Relaxed structures from a DFT study of interstitial H near the interface of amorphous HfO2 on amorphous InGa3Zn2O8

They can include metastable forms and reference structures, such as a clean host or a free molecule. Learned potentials proposed many of the starting structures, and made any amorphous part.

A periodic cell (Ga60HHf80In20O320Zn40, net moment 1 μB), relaxed in HSE06:
521
Lattice="11 11 0 -11 11 0 0 0 25.96" pbc="T T T"
O -4.747 8.402 0.024
O 6.271 8.387 0.007
Ga 0.857 4.843 0.16
Ga 0.863 15.859 0.163
O 0.638 1.343 0.401
O 0.645 12.346 0.397
Ga -9.204 9.375 0.562
Ga 1.801 9.352 0.559
O 4.505 5.747 0.728
O -6.719 10.991 0.668
O 4.283 10.989 0.661
O 4.498 16.755 0.736
O 0.535 8.042 0.816
O 0.475 19.109 0.846
O -0.742 5.833 0.933
O -7.575 8.464 0.912
O 3.444 8.461 0.909
O -0.732 16.856 0.934
Zn -6.239 12.889 1.002
Zn 4.758 12.892 0.988
In -1.245 2.437 1.107
In -1.237 13.45 1.121
O -3.299 9.973 1.307
O 7.706 9.969 1.289
O 1.82 5.495 1.652
O -3.821 5.853 1.699
Zn -3.71 11.857 1.706
Zn 7.289 11.854 1.689
O 1.815 16.514 1.655
O -3.824 16.857 1.709
Zn -3.929 7.964 1.782
Zn 7.064 7.973 1.785
In -1.227 9.814 1.832
In 9.776 9.803 1.83
O 1.028 10.358 1.946
O -9.963 10.376 1.959
Ga -6.509 9.774 2.094
Ga 4.49 9.775 2.092
Ga 1.403 12.283 2.147
O -4.784 13.623 2.146
O 6.21 13.62 2.138
Zn -5.302 15.58 2.076
Zn 5.694 15.583 2.066
Ga -9.597 12.29 2.152
O -7.85 13.028 2.196
O 3.149 13.026 2.189
Ga 0.509 6.76 2.252
O -1.983 7.787 2.343
Ga 0.502 17.776 2.255
O 0.584 3.019 2.407
In 3.459 6.763 2.442
O 0.588 14.021 2.408
In 3.457 17.766 2.448
O -2 18.787 2.354
O -2.102 3.724 2.548
Ga -2.108 5.61 2.524
O -1.654 11.862 2.482
O 9.343 11.852 2.473
Ga -2.113 16.624 2.537
O -2.095 14.736 2.56
Zn 2.611 3.846 2.699
Zn 2.608 14.845 2.698
O -5.791 8.077 2.862
O 5.21 8.077 2.862
O 5.767 11.049 2.979
O -5.234 11.053 2.986
O 1.716 7.838 3.141
O 1.714 18.846 3.14
O 4.22 4.916 3.367
O 4.217 15.91 3.366
O -0.41 5.789 3.538
O -7.664 10.164 3.479
O 3.33 10.167 3.47
O -0.411 16.797 3.541
Zn -3.452 13.882 3.619
Zn 7.539 13.881 3.61
Ga 1.5 9.643 3.728
Ga -9.494 9.65 3.732
Zn -6.957 12.005 3.716
Zn 4.043 12.007 3.708
Ga 0.154 4.067 3.894
Ga 0.15 15.072 3.892
O -0.712 9.636 3.979
O -0.715 20.636 3.979
O -9.834 11.75 4.092
O 1.165 11.745 4.082
O -2.815 6.046 4.291
O -2.814 17.05 4.304
In -1.96 7.954 4.489
Ga -4.261 10.644 4.466
Ga 6.737 10.646 4.464
In -0.919 11.786 4.508
In 10.08 11.786 4.504
In -1.965 18.961 4.499
O 1.889 4.28 4.566
O 1.885 15.282 4.564
Ga -5.568 7.873 4.711
Ga 5.429 7.871 4.713
O -3.915 8.879 4.677
O 7.08 8.881 4.682
O 3.471 6.901 4.884
O -2.98 11.953 4.947
O 8.02 11.95 4.945
O 3.47 17.899 4.882
O -0.758 2.959 5.039
O -0.757 13.959 5.04
O -4.398 14.569 5.096
O 6.602 14.566 5.093
Ga 3.454 5.058 5.158
Ga 3.452 16.055 5.156
O -7.319 12.955 5.29
O 3.679 12.954 5.284
Ga -3.782 5.192 5.551
O 1.602 9.292 5.583
Ga -3.784 16.194 5.559
O 1.603 20.292 5.585
O -5.101 6.437 5.716
O 5.895 6.437 5.721
O -5.137 11.227 5.975
O 5.859 11.232 5.97
In -9.101 12.244 6.026
In 1.899 12.242 6.021
Ga 2.754 8.023 6.129
Ga 2.755 19.021 6.127
Zn -5.936 13.907 6.172
Zn 5.063 13.905 6.168
O -6.433 8.688 6.338
O 4.565 8.69 6.338
O -1.278 7.894 6.447
O -1.278 18.897 6.454
O -0.204 0.32 6.563
O -0.202 11.319 6.562
Zn 0.005 9.314 6.686
Zn 0.007 20.316 6.689
Ga -0.558 3.396 6.806
O 4.068 4.532 6.833
Ga -3.563 12.091 6.764
Ga 7.435 12.093 6.76
Ga -0.556 14.395 6.807
O 4.068 15.53 6.83
Ga -6.266 10.371 7.111
Ga 4.733 10.375 7.108
O 1.044 2.633 7.322
O -0.46 5.141 7.291
O -3.054 5.183 7.27
O 1.046 13.63 7.32
O -0.461 16.14 7.293
O -3.055 16.184 7.277
Zn -5.343 7.23 7.414
Zn 5.654 7.234 7.418
O -7.979 10.998 7.387
O 3.02 10.998 7.386
O -1.916 2.326 7.576
Ga -1.878 6.608 7.616
O -4.682 13.316 7.573
O -1.914 13.324 7.578
O 6.316 13.317 7.571
Ga -1.88 17.61 7.62
O 2.045 7.423 7.711
O 2.047 18.421 7.709
O -2.701 10.758 7.789
O 8.296 10.76 7.787
O -3.598 7.643 8.228
O 7.4 7.645 8.228
Ga -1.096 11.645 8.198
Ga 9.901 11.648 8.196
Zn 0.925 5.891 8.277
Zn 0.925 16.892 8.276
O -5.226 10.389 8.607
O 5.773 10.392 8.604
In -3.315 3.605 8.676
O 0.408 9.799 8.663
In -3.314 14.604 8.68
O 0.41 20.798 8.664
Ga 4.209 4.67 8.768
Ga 4.209 15.669 8.765
O -6.456 6.656 8.889
O 4.543 6.657 8.892
Ga -3.555 9.409 8.852
Ga 7.442 9.411 8.85
Ga -8.802 10.336 8.902
Ga 2.197 10.336 8.902
Zn 1.778 2.656 9.025
Zn 1.779 13.654 9.023
O -0.803 6.892 9.21
Zn -5.53 12.54 9.185
Zn 5.471 12.537 9.183
O -7.23 13.878 9.154
O 3.771 13.877 9.153
O -0.803 17.892 9.211
Ga 2.848 7.388 9.448
Ga 2.85 18.388 9.445
O 2.37 5.462 9.597
O -7.546 9.175 9.581
O 3.452 9.175 9.585
O -4.988 15.637 9.556
O 6.012 15.637 9.554
O 2.371 16.461 9.596
Ga -0.277 8.685 10.012
O -9.047 11.777 9.971
O 1.951 11.776 9.972
O -1.098 11.988 10.03
O 9.901 11.989 10.027
Ga -0.278 19.686 10.012
O -2.053 9.316 10.122
O 8.946 9.318 10.12
O -3.824 13.058 10.096
O 7.175 13.059 10.094
In -4.677 6.638 10.189
In 6.321 6.639 10.192
O -2.136 4.159 10.442
O -2.136 15.158 10.445
O -4.574 8.829 10.478
O 6.423 8.83 10.476
O 1.337 7.825 10.602
O 1.338 18.825 10.6
Ga -1.445 5.864 10.678
Ga -6.134 9.885 10.666
Ga 4.864 9.884 10.673
Ga -1.445 16.864 10.679
O 1.124 3.149 10.763
O -6.175 11.704 10.77
O 4.826 11.703 10.77
O 1.123 14.148 10.761
Ga -2.691 11.94 11.012
Ga 8.309 11.941 11.011
Zn -10.519 11.448 11.13
Zn 0.482 11.444 11.133
O -2.854 6.854 11.168
In -7.685 12.998 11.205
In 3.315 12.996 11.205
O -2.855 17.855 11.166
Ga 1.843 4.808 11.403
Ga 1.844 15.807 11.4
Zn -3.747 14.48 11.572
Zn 7.254 14.48 11.569
O 3.532 4.018 11.698
O -0.026 5.323 11.694
Ga -3.047 8.808 11.674
Ga 7.951 8.809 11.671
O 3.531 15.015 11.699
O -0.024 16.324 11.69
O 0.091 9.598 11.849
O 0.091 20.6 11.846
O -5.906 6.662 11.868
O 5.096 6.665 11.874
In -0.709 3.146 12.042
In -0.708 14.145 12.039
O -3.304 10.688 12.203
O 7.694 10.69 12.201
O -6.475 9.369 12.378
O 4.528 9.372 12.386
Ga 4.728 5.052 12.533
Ga 1.137 8.033 12.493
O -2.624 13.101 12.5
O 8.377 13.101 12.499
Ga 4.729 16.049 12.53
Ga 1.138 19.035 12.488
O 0.003 1.291 12.818
O 2.108 6.319 12.822
O 0.002 12.29 12.821
O 2.109 17.318 12.818
O -8.172 11.955 12.926
O 2.826 11.951 12.925
O -4.779 15.104 12.984
O 6.224 15.104 12.981
Zn -5.302 8.055 13.18
Zn 5.699 8.056 13.189
O 1.278 3.718 13.345
O 1.276 14.717 13.344
O -0.403 7.406 13.41
O -3.397 8.246 13.361
O 7.604 8.247 13.358
O -0.402 18.408 13.404
Zn -0.607 10.413 13.466
Zn 10.394 10.418 13.462
Zn -7.539 10.223 13.618
Zn 3.456 10.22 13.625
O -1.29 4.2 13.815
O -1.292 15.203 13.809
Hf 0.255 5.521 13.874
Hf 0.254 16.522 13.869
O 2.112 19.615 14.048
Hf 1.577 1.94 14.107
O 2.113 8.615 14.053
Hf -3.576 11.799 14.088
Hf 7.422 11.797 14.088
Hf 1.578 12.94 14.105
O 4.298 5.24 14.376
O 4.3 16.238 14.374
Zn -2.075 7.466 14.527
Zn -2.073 18.472 14.523
Hf 3.181 6.925 14.71
O -2.068 10.68 14.727
O 8.934 10.682 14.723
O -5.259 13.018 14.722
O 5.741 13.018 14.72
Hf 3.182 17.922 14.702
O -6.076 7.931 14.958
O 4.925 7.935 14.968
O -10.465 10.789 15.057
O 0.532 10.778 15.06
Hf -5.271 15.008 15.053
Hf 5.733 15.008 15.052
O -4.869 10.609 15.263
O 6.133 10.611 15.273
O -2.512 13.13 15.334
O 8.483 13.129 15.333
O 1.662 5.684 15.369
O 1.662 16.682 15.362
O -7.7 10.579 15.516
O 3.301 10.58 15.523
O -7.956 13.443 15.502
O 3.049 13.444 15.497
O -3.675 5.044 15.599
O -0.92 5.942 15.617
O -3.68 16.048 15.599
O -0.922 16.947 15.612
O 0.42 2.185 15.766
Hf -1.866 4.085 15.811
O 0.429 13.171 15.769
Hf -1.869 15.091 15.804
Hf -9.42 9.452 16.143
Hf -1.049 11.842 16.106
Hf 9.95 11.846 16.104
Hf -6.39 11.971 16.116
Hf 4.609 11.976 16.114
O -3.039 18.896 16.149
O -3.037 7.878 16.157
Hf 1.578 9.452 16.157
Hf -4.832 8.845 16.416
Hf 6.166 8.849 16.43
O 2.714 7.679 16.602
O 2.713 18.675 16.594
O -0.002 8.104 16.717
O 0 19.108 16.707
O -5.586 14.939 17.043
O 5.412 14.943 17.041
O -0.039 15.11 17.045
O -0.043 4.112 17.06
Hf 0.674 6.194 17.083
Hf 0.682 17.2 17.075
Hf 1.833 2.983 17.156
Hf 1.838 13.984 17.15
O -5.515 7.175 17.549
O -0.899 10.378 17.502
O 10.093 10.381 17.497
O 5.489 7.171 17.554
O -5.052 12.195 17.616
O 5.947 12.196 17.618
O -2.554 4.277 17.725
Hf -1.869 8.488 17.748
O -2.55 15.267 17.718
Hf -1.867 19.488 17.739
Hf -4.152 5.61 17.814
Hf -4.154 16.603 17.811
O -1.468 1.837 17.877
O -6.069 9.702 17.893
O -3.522 9.679 17.879
O 4.94 9.696 17.92
O 7.481 9.677 17.908
O -8.852 10.091 17.883
O 2.154 10.097 17.892
O -1.465 12.829 17.882
O -7.501 12.864 17.885
O 3.499 12.867 17.886
O 2.171 4.825 18.013
O 2.176 15.824 18.008
Hf -7.312 8.069 18.431
Hf 3.686 8.068 18.44
O 1.056 1.77 18.561
O 1.054 12.789 18.566
O -2.768 6.844 18.695
O -2.758 17.834 18.676
Hf -5.722 13.819 18.809
Hf 5.276 13.826 18.807
Hf -0.943 3.653 18.909
O -0.247 5.76 18.919
Hf -0.928 14.639 18.893
O -0.241 16.753 18.906
O 1.663 7.511 18.996
O 1.661 18.503 18.98
Hf -4.604 10.9 19.201
Hf 6.4 10.923 19.213
Hf 10.065 11.42 19.245
Hf -0.93 11.413 19.251
Hf -8.333 11.487 19.306
Hf 2.67 11.497 19.316
O -4.915 15.743 19.434
O 6.091 15.742 19.435
O -0.859 8.422 19.547
O -0.865 19.42 19.541
O 3.833 6.431 19.668
O 3.836 17.439 19.668
O -4.089 13.089 19.812
O 6.91 13.088 19.805
Hf 1.775 5.619 19.922
Hf 1.778 16.616 19.917
O -6.379 11.922 19.985
O 4.623 11.926 19.987
O -7.754 9.409 20.08
O 3.263 9.409 20.093
O -2.642 10.772 20.076
O 8.357 10.797 20.11
O -10.233 10.776 20.165
O 0.78 10.781 20.164
O 0.735 3.888 20.325
O -2.134 4.528 20.288
O 0.728 14.894 20.327
O -2.13 15.517 20.262
O -1.127 2.075 20.447
O -6.819 14.429 20.432
O 4.192 14.435 20.437
Hf -1.537 17.501 20.436
Hf -1.553 6.519 20.458
Hf 0.959 8.769 20.516
O -1.134 13.071 20.461
Hf 0.967 19.763 20.501
O -4.904 9.657 20.838
O 6.135 9.741 20.926
O -8.642 12.578 21.133
O 2.363 12.598 21.134
Hf 4.732 5.31 21.176
Hf 4.731 16.321 21.185
O 0.405 6.788 21.275
O -2.932 7.721 21.349
Hf -3.383 14.275 21.265
Hf 7.576 14.282 21.277
O 0.408 17.788 21.264
O -2.945 18.679 21.317
Hf 0.558 2.275 21.522
Hf 0.561 13.281 21.531
O 2.656 5.583 21.747
O 2.652 16.591 21.744
Hf 8.094 9.623 21.796
Hf -2.923 9.697 21.828
Hf -6.629 9.042 21.854
Hf 4.37 9.044 21.866
O -0.734 9.509 21.931
O -0.741 20.464 21.926
O -4.375 4.928 21.988
O -5.731 7.174 22.023
O 5.285 7.171 22.003
Hf -6.817 12.993 21.99
Hf 4.206 13.004 22
O -4.373 15.89 21.986
O 2.28 8.433 22.146
H -4.126 11.595 22.149
O 2.276 19.437 22.134
O -1.884 5.732 22.509
O -6.736 10.958 22.527
O 4.233 10.96 22.528
O -4.775 13.101 22.511
O 6.215 13.159 22.512
O -1.879 16.71 22.477
O -2.311 2.802 22.906
Hf -3.781 6.716 22.946
O -2.323 13.809 22.935
O -6.751 14.946 22.898
O 4.227 14.967 22.9
Hf -3.776 17.678 22.938
O 0.483 3.45 23.122
Hf 1.625 6.762 23.071
O 0.466 14.462 23.128
Hf 1.63 17.771 23.067
O 0.418 0.926 23.234
O 0.44 11.935 23.239
O 7.155 8.715 23.462
O -3.893 8.764 23.46
O 8.657 10.742 23.481
O -2.287 10.727 23.559
Hf -0.314 10.143 23.75
Hf -0.353 21.145 23.729
Hf -1.327 4.34 23.827
Hf -1.337 15.364 23.851
O 0.323 8.193 23.961
O -6.754 8.925 24.017
O 4.263 8.921 24.014
O -7.836 12.699 24.007
O 3.165 12.706 24.027
O 0.343 19.213 23.975
O 3.095 6.352 24.405
Hf -3.889 13.232 24.447
Hf 7.095 13.229 24.408
O 3.087 17.359 24.409
O 0.294 5.78 24.497
O -5.229 5.977 24.471
O 5.78 5.967 24.461
O 0.297 16.794 24.496
Hf -7.062 10.858 24.564
Hf 3.924 10.859 24.561
Hf 1.27 2.155 24.672
O -4.902 11.325 24.735
O 6.081 11.321 24.701
Hf 1.269 13.179 24.674
O -2.55 17.662 24.728
Hf 4.133 4.484 24.773
O -2.589 6.741 24.753
Hf 4.138 15.494 24.776
O -2.98 3.99 24.986
O -9.068 10.322 24.975
O 1.922 10.291 24.965
O -2.98 14.984 25.023
Hf -3.502 9.93 25.146
Hf 7.486 9.935 25.125
Hf -0.816 7.356 25.394
Hf -6.388 7.464 25.36
Hf 4.62 7.455 25.355
O -5.585 14.017 25.415
O 5.416 14.021 25.408
Hf -0.814 18.364 25.387
O -0.335 3.484 25.518
O 2.322 3.814 25.453
O -1.373 9.417 25.543
O -0.332 14.501 25.531
O 2.324 14.829 25.46
O -1.409 20.418 25.487
Zn -3.777 5.532 25.787
Zn -3.787 16.534 25.8
O -2.777 12.371 25.92
O 8.215 12.356 25.893
